Relaxed crystal structures

Y6Ga2N (Fm-3m), relaxed in r2SCAN:
{"group": "Fm-3m", "cell": {"a": 9.518}, "sites": [["Y", "24e", 0.2454, 0, 0], ["Ga", "8c", 0.25, 0.25, 0.25], ["N", "4a", 0, 0, 0]]}

Sc6Al2N (Fm-3m), relaxed in PBEsol:
{"group": "Fm-3m", "cell": {"a": 8.782}, "sites": [["Sc", "24e", 0.2451, 0, 0], ["Al", "8c", 0.25, 0.25, 0.25], ["N", "4a", 0, 0, 0]]}

Y6Tl2N (Fm-3m), relaxed in r2SCAN:
{"group": "Fm-3m", "cell": {"a": 9.699}, "sites": [["Y", "24e", 0.2439, 0, 0], ["Tl", "8c", 0.25, 0.25, 0.25], ["N", "4a", 0, 0, 0]]}
